Relaxed structures from a DFT study of these cases:
- a Si dangling bond (backed by three N) with P in place of the Si near the interface of Si3N4 on the polar faces of GaN
- a Si dangling bond (backed by three N) near the interface of Si3N4 on the polar faces of GaN

They can include metastable forms and reference structures, such as a clean host or a free molecule. Learned potentials proposed many of the starting structures, and made any amorphous part.

A periodic cell (Ga75H20N146PSi49, charge -1, net moment 1 μB), relaxed in HSE06:
291
Lattice="11.4786 0 0 -0.4415 11.4701 0 -0.2932 -0.2245 23.9293" pbc="T T T"
H 7.239 10.394 0.036
N 10.125 1.31 0.476
N 0.035 6.649 0.53
N 9.246 4.362 0.624
N 3.923 2.736 0.845
N 6.086 5.006 0.775
N 2.166 8.879 0.848
N 10.534 9.674 0.793
N 4.304 11.103 0.788
N 1.689 0.472 0.868
N 7.006 1.973 0.878
N 3.087 5.806 0.938
N 8.319 7.366 0.908
N 5.276 8.113 0.913
N 0.951 3.625 0.96
N 7.42 10.426 1.027
Ga 0.397 1.736 1.333
Ga 8.751 2.504 1.267
Ga 7.881 5.545 1.346
Ga 10.139 7.864 1.338
Ga 9.226 11.039 1.298
Ga 3.388 0.937 1.446
Ga 5.734 3.199 1.429
Ga 11.005 4.866 1.401
Ga 1.786 7.046 1.37
Ga 0.84 10.218 1.389
Ga 6.525 0.285 1.474
Ga 4.773 6.314 1.455
Ga 7.019 8.632 1.55
Ga 3.918 9.36 1.505
Ga 2.711 4.107 1.564
N 0.362 1.77 3.341
N 8.803 2.526 3.299
N 10.98 4.85 3.334
N 7.891 5.559 3.316
N 10.114 7.867 3.307
N 9.224 10.963 3.302
N 6.533 0.208 3.43
N 3.484 0.974 3.41
N 5.671 3.284 3.399
N 4.831 6.351 3.424
N 1.696 7.11 3.365
N 3.91 9.384 3.427
N 0.817 10.148 3.368
N 2.617 4.026 3.486
N 7.013 8.632 3.462
Ga 1.685 0.48 3.974
Ga 10.102 1.261 3.991
Ga 7.026 2.013 3.961
Ga 0.82 3.531 3.993
Ga 9.217 4.291 3.966
Ga 6.129 5.055 4.01
Ga 3.04 5.843 4.007
Ga -0.05 6.619 4.01
Ga 8.356 7.339 3.986
Ga 2.119 8.884 4.023
Ga 10.529 9.671 3.967
Ga 7.467 10.445 4.006
Ga 3.932 2.745 4.062
Ga 5.242 8.117 4.067
Ga 4.342 11.177 4.064
N 7.007 2.001 5.943
N 9.213 4.297 5.931
N 8.34 7.357 5.942
N 10.524 9.664 5.936
N 1.686 0.477 5.961
N 10.093 1.24 5.964
N 3.907 2.756 6.008
N 0.808 3.531 5.959
N 6.12 5.053 5.964
N 3.021 5.832 5.972
N -0.07 6.601 5.963
N 5.227 8.12 6.003
N 2.124 8.895 5.976
N 7.454 10.429 5.965
N 4.338 11.176 6.011
Ga 6.558 0.224 6.598
Ga 3.441 0.979 6.628
Ga 0.378 1.751 6.619
Ga 8.763 2.512 6.579
Ga 5.68 3.263 6.594
Ga 2.575 4.043 6.598
Ga 10.975 4.806 6.586
Ga 7.886 5.571 6.562
Ga 4.788 6.32 6.599
Ga 1.703 7.107 6.597
Ga 10.095 7.894 6.591
Ga 7.007 8.64 6.573
Ga 3.888 9.388 6.615
Ga 0.801 10.171 6.615
Ga 9.213 10.929 6.608
N 8.748 2.512 8.539
N 5.659 3.253 8.548
N 10.978 4.807 8.544
N 7.869 5.581 8.503
N 4.777 6.304 8.55
N 1.698 7.107 8.541
N 10.092 7.92 8.548
N 6.986 8.64 8.521
N 6.537 0.207 8.564
N 3.433 0.979 8.583
N 0.377 1.744 8.598
N 2.564 4.036 8.561
N 3.876 9.37 8.556
N 0.8 10.164 8.592
N 9.202 10.923 8.574
Ga 9.191 4.314 9.126
Ga -0.074 6.617 9.138
Ga 8.321 7.369 9.123
Ga 5.221 8.098 9.138
Ga 10.073 1.242 9.191
Ga 6.982 1.992 9.186
Ga 3.885 2.766 9.21
Ga 0.819 3.531 9.236
Ga 6.116 5.032 9.155
Ga 2.997 5.818 9.194
Ga 2.115 8.876 9.224
Ga 7.431 10.409 9.188
Ga 4.306 11.154 9.175
Ga 1.692 0.457 9.279
Ga 10.53 9.691 9.283
N 8.318 7.386 11.039
N 10.041 1.253 11.134
N 9.174 4.348 11.053
N 6.118 4.994 11.105
N 2.975 5.821 11.141
N -0.093 6.649 11.059
N 5.221 8.06 11.075
N 4.258 11.102 11.11
N 6.973 1.971 11.156
N 3.875 2.77 11.165
N 0.802 3.542 11.235
N 2.116 8.848 11.183
N 7.408 10.401 11.16
N 1.696 0.439 11.259
N 10.528 9.751 11.322
Ga 6.455 0.165 11.714
Ga 8.752 2.572 11.698
Ga 10.933 4.88 11.65
Ga 7.845 5.631 11.714
Ga 4.771 6.263 11.694
Ga 10.059 7.908 11.745
Ga 6.972 8.593 11.709
Ga 3.904 9.292 11.747
Ga 0.332 1.723 11.84
Ga 5.645 3.226 11.773
Ga 1.639 7.065 11.819
Ga 3.47 0.975 11.851
Ga 2.58 4.067 11.911
Ga 9.103 11.011 11.865
Ga 0.899 10.121 12.013
H 3.732 1.123 13.437
H 0.193 1.509 13.383
N 6.078 0.002 13.543
N 8.922 2.95 13.554
N 10.753 5.207 13.581
N 8.04 5.765 13.631
N 4.979 6.103 13.585
N 9.936 7.819 13.642
N 6.939 8.271 13.596
N 1.333 7.15 13.738
N 4.003 8.686 13.732
N 2.914 4.29 13.783
N 8.992 0.001 13.94
N 5.541 3.129 13.861
H -0.054 4.545 13.997
N 1.499 9.837 13.963
H 6.507 3.379 14.095
Si 9.118 4.575 14.078
H 4.212 9.614 14.127
Si 8.345 7.403 14.165
Si 5.441 7.611 14.188
Si 4.516 4.653 14.341
Si -0.28 6.84 14.277
H 0.429 2.648 14.426
Si 2.318 8.358 14.474
H 9.288 10.978 14.493
Si 5.555 1.322 14.574
Si 6.923 11.168 14.623
Si 8.797 1.712 14.712
N 0.523 3.398 15.114
N 7.22 1.366 15.279
Si 2.144 3.912 15.254
Si 0.831 10.596 15.275
N 1.47 0.8 15.552
N 9.185 4.328 15.745
N 10.602 10.657 15.687
N 3.32 2.728 15.81
N 4.606 0.44 15.874
N 10.054 1.845 15.93
N 5.619 7.644 15.894
N 8.398 7.802 15.879
N 6.548 10.147 15.913
N 11.007 6.755 16.027
Si 10.6 3.463 16.133
N 4.661 4.833 16.062
N 2.722 8.07 16.145
Si -0.148 0.803 16.304
Si 2.987 1.178 16.296
H 9.001 5.091 16.381
N 1.916 5.264 16.376
Si 6.973 8.557 16.453
Si 4.494 3.338 16.936
Si 4.292 7.935 16.877
N 1.192 10.012 16.909
Si 5.224 10.84 16.899
H 6.373 2.029 17.021
Si 9.709 7.51 16.954
Si 0.478 5.773 17.144
Si 3.411 5.394 17.195
Si -0.462 10.181 17.307
N 4.173 9.58 17.491
N 5.618 2.313 17.644
N -0.381 4.159 17.588
Si 2.445 9.176 17.6
H 6.768 5.823 17.923
N 10.208 8.89 17.947
N -0.231 0.325 18.014
N 2.599 1.353 17.957
N 3.465 3.99 18.149
N 3.957 6.734 18.067
N 6.761 0.071 18.16
N 9.308 6.344 18.155
N 7.021 8.728 18.161
H 8.979 2.054 18.292
H 2.049 0.62 18.375
N 0.525 6.792 18.557
Si 7.831 5.796 18.937
Si 7.294 10.323 18.893
Si 2.781 2.72 18.991
Si 10.159 3.938 19.019
Si 5.741 1.23 19.098
N 9.452 2.134 19.201
N 2.047 8.892 19.337
N 8.483 4.291 19.383
Si 10.524 6.495 19.388
Si 10.347 0.613 19.487
N 8.927 10.637 19.514
Si 6.468 8.064 19.741
Si 10.053 9.272 19.66
Si 4.178 6.299 19.809
N 4.911 -0.171 19.939
Si 1.518 7.324 19.925
N 4.082 2.266 20.034
N 1.447 3.073 20.037
N 5.21 5.035 20.122
N 11.024 4.963 20.077
N 6.513 2.347 20.2
N 2.472 5.935 20.219
N 4.834 7.937 20.244
Si 8.074 2.908 20.313
N 7.46 6.796 20.294
N 9.863 7.748 20.342
N 6.631 9.693 20.342
N 2.154 0.382 20.567
Si 1.226 4.709 20.642
N -0.068 9.944 20.569
Si 1.701 10.112 20.604
Si 5.182 3.481 20.66
Si 3.821 0.748 20.817
Si 4.745 9.683 20.811
N 10.962 1.048 21.099
Si 1.148 1.676 21.114
H -0.447 10.712 21.132
Si 8.663 7.275 21.487
H 0.079 8.255 21.522
N 0.647 7.414 21.55
N 3.095 9.869 21.713
N 8.486 2.885 21.942
Si 7.267 10.01 21.944
N 8.395 0.16 22.185
N 9.571 5.883 22.311
H 7.566 0.713 22.42
Si 9.69 1.504 22.447
N 4.741 3.585 22.397
N 0.96 4.928 22.361
N 8.178 8.633 22.357
N 5.512 10.061 22.415
N 4.2 0.927 22.472
N 1.899 2.349 22.558
Si -0.135 6.227 22.638
N 10.669 3.029 22.734
Si 9.339 4.145 22.78
Si 3.605 2.406 23.045
P 5.589 4.96 22.952
Si 4.065 10.795 22.963
Si 0.74 3.444 23.17
H 10.177 9.435 23.703
H 7.976 7.363 23.833
H 5.012 7.927 23.823
H 1.937 8.662 23.757

A periodic cell (Ga75H20N146PSi49, charge -2), relaxed in HSE06:
291
Lattice="11.4786 0 0 -0.4415 11.4701 0 -0.2932 -0.2245 23.9293" pbc="T T T"
H 7.243 10.381 0.043
N 10.128 1.304 0.484
N 0.03 6.645 0.532
N 9.251 4.353 0.641
N 3.929 2.738 0.841
N 6.118 5.003 0.826
N 10.534 9.67 0.798
N 4.303 11.101 0.79
N 1.69 0.47 0.883
N 7.013 1.958 0.893
N 8.322 7.356 0.922
N 5.275 8.119 0.91
N 2.162 8.878 0.852
N 0.949 3.618 0.966
N 3.063 5.8 0.976
N 7.421 10.416 1.034
Ga 0.396 1.735 1.332
Ga 8.753 2.502 1.268
Ga 7.874 5.527 1.348
Ga 10.135 7.858 1.339
Ga 9.224 11.036 1.297
Ga 3.395 0.946 1.433
Ga 5.75 3.215 1.403
Ga 11.003 4.857 1.401
Ga 4.789 6.286 1.356
Ga 1.778 7.046 1.376
Ga 0.84 10.216 1.392
Ga 6.524 0.276 1.475
Ga 7.016 8.618 1.549
Ga 3.92 9.353 1.5
Ga 2.713 4.093 1.564
N 0.361 1.768 3.348
N 8.806 2.525 3.308
N 10.983 4.848 3.341
N 7.902 5.561 3.338
N 10.115 7.868 3.313
N 9.224 10.961 3.307
N 6.534 0.203 3.436
N 3.485 0.973 3.409
N 5.672 3.279 3.399
N 4.828 6.353 3.404
N 1.689 7.114 3.374
N 3.908 9.384 3.428
N 0.816 10.147 3.374
N 2.616 4.018 3.494
N 7.014 8.63 3.467
Ga 1.688 0.481 3.967
Ga 10.101 1.258 3.991
Ga 7.024 2.014 3.95
Ga 0.822 3.53 3.991
Ga 9.218 4.291 3.969
Ga 6.123 5.06 3.985
Ga 3.05 5.844 3.978
Ga -0.052 6.617 4.012
Ga 8.355 7.336 3.987
Ga 2.12 8.884 4.022
Ga 10.528 9.668 3.966
Ga 7.466 10.44 4.004
Ga 3.939 2.744 4.056
Ga 5.238 8.103 4.053
Ga 4.341 11.175 4.059
N 7.008 2 5.944
N 9.215 4.294 5.94
N 10.524 9.663 5.94
N 1.687 0.476 5.962
N 10.094 1.238 5.969
N 3.908 2.754 6.01
N 0.808 3.53 5.964
N 6.119 5.053 5.958
N 3.02 5.832 5.964
N -0.072 6.6 5.97
N 8.341 7.359 5.95
N 5.226 8.12 6.001
N 2.124 8.895 5.98
N 7.454 10.428 5.969
N 4.337 11.175 6.012
Ga 6.557 0.224 6.592
Ga 3.441 0.979 6.623
Ga 0.379 1.75 6.616
Ga 8.762 2.51 6.576
Ga 5.682 3.265 6.585
Ga 2.577 4.045 6.588
Ga 10.976 4.805 6.586
Ga 7.882 5.57 6.554
Ga 4.787 6.318 6.586
Ga 1.706 7.104 6.59
Ga 10.095 7.894 6.592
Ga 7.004 8.639 6.568
Ga 3.89 9.387 6.609
Ga 0.802 10.171 6.611
Ga 9.213 10.928 6.607
N 8.748 2.511 8.541
N 5.659 3.253 8.546
N 10.978 4.807 8.548
N 7.869 5.581 8.502
N 4.776 6.304 8.546
N 1.698 7.107 8.54
N 6.985 8.641 8.522
N 6.536 0.207 8.565
N 3.433 0.979 8.584
N 0.377 1.743 8.599
N 2.564 4.036 8.559
N 10.092 7.92 8.552
N 3.876 9.37 8.556
N 0.799 10.164 8.593
N 9.202 10.923 8.577
Ga 9.19 4.314 9.123
Ga 6.115 5.033 9.149
Ga -0.072 6.618 9.136
Ga 8.319 7.368 9.119
Ga 5.22 8.097 9.133
Ga 10.073 1.242 9.189
Ga 6.981 1.993 9.182
Ga 3.886 2.767 9.205
Ga 0.82 3.531 9.233
Ga 2.998 5.819 9.189
Ga 2.115 8.876 9.22
Ga 7.43 10.409 9.186
Ga 4.306 11.154 9.171
Ga 1.692 0.456 9.276
Ga 10.53 9.691 9.283
N 8.318 7.386 11.038
N 10.041 1.253 11.135
N 9.173 4.349 11.052
N 6.117 4.995 11.103
N 2.975 5.822 11.138
N -0.093 6.649 11.059
N 5.221 8.061 11.073
N 4.258 11.103 11.108
N 6.972 1.972 11.155
N 3.874 2.771 11.163
N 0.802 3.542 11.235
N 2.115 8.848 11.182
N 7.407 10.402 11.161
N 1.695 0.438 11.257
N 10.527 9.751 11.324
Ga 10.933 4.881 11.649
Ga 6.454 0.167 11.714
Ga 8.751 2.574 11.696
Ga 7.844 5.631 11.713
Ga 4.771 6.264 11.692
Ga 10.058 7.907 11.745
Ga 6.971 8.593 11.707
Ga 3.903 9.293 11.745
Ga 3.469 0.975 11.85
Ga 0.332 1.722 11.838
Ga 5.643 3.228 11.771
Ga 1.639 7.066 11.818
Ga 2.58 4.067 11.91
Ga 9.103 11.011 11.865
Ga 0.899 10.121 12.014
H 3.717 1.119 13.433
H 0.199 1.507 13.382
N 6.078 0.012 13.543
N 8.924 2.952 13.552
N 10.753 5.208 13.58
N 8.04 5.765 13.631
N 4.978 6.107 13.583
N 9.934 7.819 13.642
N 6.938 8.271 13.594
N 1.331 7.152 13.736
N 4.002 8.689 13.729
N 2.911 4.297 13.781
N 8.992 0.003 13.939
N 5.539 3.133 13.861
H -0.054 4.546 13.998
N 1.498 9.838 13.963
H 6.505 3.385 14.092
Si 9.119 4.576 14.079
H 4.21 9.617 14.127
Si 8.344 7.404 14.168
Si 5.44 7.615 14.189
Si 4.512 4.659 14.342
Si -0.281 6.841 14.28
H 0.433 2.647 14.431
Si 2.317 8.36 14.475
H 9.289 10.98 14.496
Si 5.56 1.329 14.582
Si 6.923 11.173 14.624
Si 8.801 1.715 14.712
N 0.523 3.402 15.113
N 7.225 1.371 15.278
Si 2.144 3.919 15.256
Si 0.831 10.596 15.278
N 1.471 0.8 15.552
N 9.186 4.328 15.744
N 10.602 10.658 15.686
N 3.32 2.732 15.804
N 4.607 0.445 15.872
N 10.058 1.846 15.926
N 5.618 7.65 15.893
N 8.395 7.803 15.88
N 6.546 10.153 15.911
N 11.003 6.755 16.027
Si 10.602 3.464 16.135
N 4.655 4.841 16.059
N 2.721 8.071 16.142
Si -0.146 0.802 16.307
Si 2.988 1.184 16.296
H 9.001 5.088 16.384
N 1.912 5.27 16.376
Si 6.971 8.563 16.455
Si 4.493 3.346 16.935
Si 4.29 7.936 16.88
N 1.189 10.007 16.907
Si 5.223 10.847 16.906
H 6.38 2.04 17.024
Si 9.704 7.508 16.961
Si 3.407 5.399 17.202
Si 0.475 5.774 17.15
Si -0.464 10.179 17.309
N 4.168 9.584 17.484
N 5.618 2.323 17.636
N -0.382 4.159 17.589
Si 2.443 9.175 17.605
H 6.777 5.816 17.911
N 10.202 8.89 17.948
N -0.23 0.324 18.012
N 2.603 1.356 17.954
N 3.458 3.989 18.141
N 3.952 6.741 18.07
N 6.749 0.08 18.163
N 9.307 6.34 18.157
N 7.016 8.739 18.158
H 8.98 2.058 18.294
H 2.066 0.619 18.382
N 0.522 6.796 18.557
Si 7.824 5.79 18.943
Si 7.287 10.334 18.897
Si 2.796 2.72 18.998
Si 10.16 3.937 19.027
Si 5.719 1.25 19.109
N 9.459 2.138 19.199
N 2.044 8.893 19.336
N 8.487 4.292 19.393
Si 10.523 6.493 19.396
Si 10.349 0.617 19.489
N 8.926 10.643 19.509
Si 6.465 8.07 19.741
Si 10.046 9.271 19.666
Si 4.187 6.294 19.825
N 4.905 -0.178 19.941
Si 1.519 7.322 19.928
N 4.112 2.254 20.016
N 1.465 3.072 20.043
N -0.445 4.961 20.076
N 5.218 5.025 20.087
N 6.521 2.345 20.196
N 2.474 5.935 20.217
N 4.832 7.944 20.236
Si 8.072 2.908 20.324
N 7.457 6.804 20.285
N 9.856 7.747 20.345
N 6.632 9.696 20.344
N 2.154 0.382 20.559
N -0.071 9.944 20.568
Si 1.701 10.114 20.607
Si 5.201 3.489 20.705
Si 1.237 4.707 20.652
Si 3.821 0.747 20.821
Si 4.741 9.683 20.816
N 10.968 1.05 21.096
Si 1.153 1.676 21.122
H -0.448 10.716 21.127
Si 8.652 7.264 21.495
N 0.644 7.41 21.546
H 0.073 8.248 21.517
N 3.09 9.865 21.717
N 8.496 2.845 21.941
Si 7.265 10.007 21.95
N 8.405 0.145 22.194
N 9.57 5.883 22.309
H 7.58 0.705 22.424
Si 9.696 1.51 22.444
N 4.739 3.587 22.386
N 0.962 4.926 22.366
N 8.174 8.629 22.358
N 5.508 10.068 22.415
N 4.179 0.928 22.476
N 1.883 2.338 22.567
Si -0.141 6.218 22.638
N 10.652 3.043 22.745
Si 9.286 4.147 22.79
P 5.653 5.06 22.917
Si 3.619 2.444 23.029
Si 4.061 10.803 22.964
Si 0.729 3.439 23.172
H 10.177 9.431 23.709
H 7.969 7.33 23.844
H 5.018 7.907 23.818
H 1.934 8.657 23.761
